Relaxed crystal structures

BaGeSi3O9 (P-6c2), relaxed in PBEsol:
{"group": "P-6c2", "cell": {"a": 6.59, "c": 9.608}, "sites": [["Ba", "2a", 0, 0, 0], ["Ge", "2c", "1/3", "2/3", 0], ["Si", "6k", 0.4517, 0.0383, 0.25], ["O", "6k", 0.4054, 0.2636, 0.25], ["O", "12l", 0.1011, 0.4248, 0.1092]]}

BaGeSi3O9 (P63), relaxed in r2SCAN:
{"group": "P6_3", "cell": {"a": 6.712, "c": 9.698}, "sites": [["Ba", "2b", "1/3", "2/3", 0.555], ["Ge", "2a", 0, 0, -0.0091], ["Si", "6c", 0.131, 0.3718, 0.2408], ["O", "6c", 0.0778, 0.5878, 0.2369], ["O", "6c", 0.7713, 0.775, 0.1057], ["O", "6c", 0.75, 0.785, 0.3869]]}

BaGeSi3O9 (Ama2), relaxed in r2SCAN:
{"group": "Ama2", "cell": {"a": 9.495, "b": 6.509, "c": 11.51}, "sites": [["Ba", "4a", 0, 0, 0], ["Si", "4a", 0, 0, 0.328], ["Ge", "4b", 0.25, 0.445, 0.0101], ["Si", "4b", 0.25, 0.7612, 0.2072], ["Si", "4b", 0.25, 0.8035, 0.7681], ["O", "4b", 0.25, 0.2649, 0.1269], ["O", "4b", 0.25, 0.6951, 0.0679], ["O", "4b", 0.25, 0.0545, 0.7882], ["O", "8c", 0.1066, 0.8903, 0.2183], ["O", "8c", 0.1101, 0.722, 0.8319], ["O", "8c", 0.0991, 0.3738, 0.9383]]}
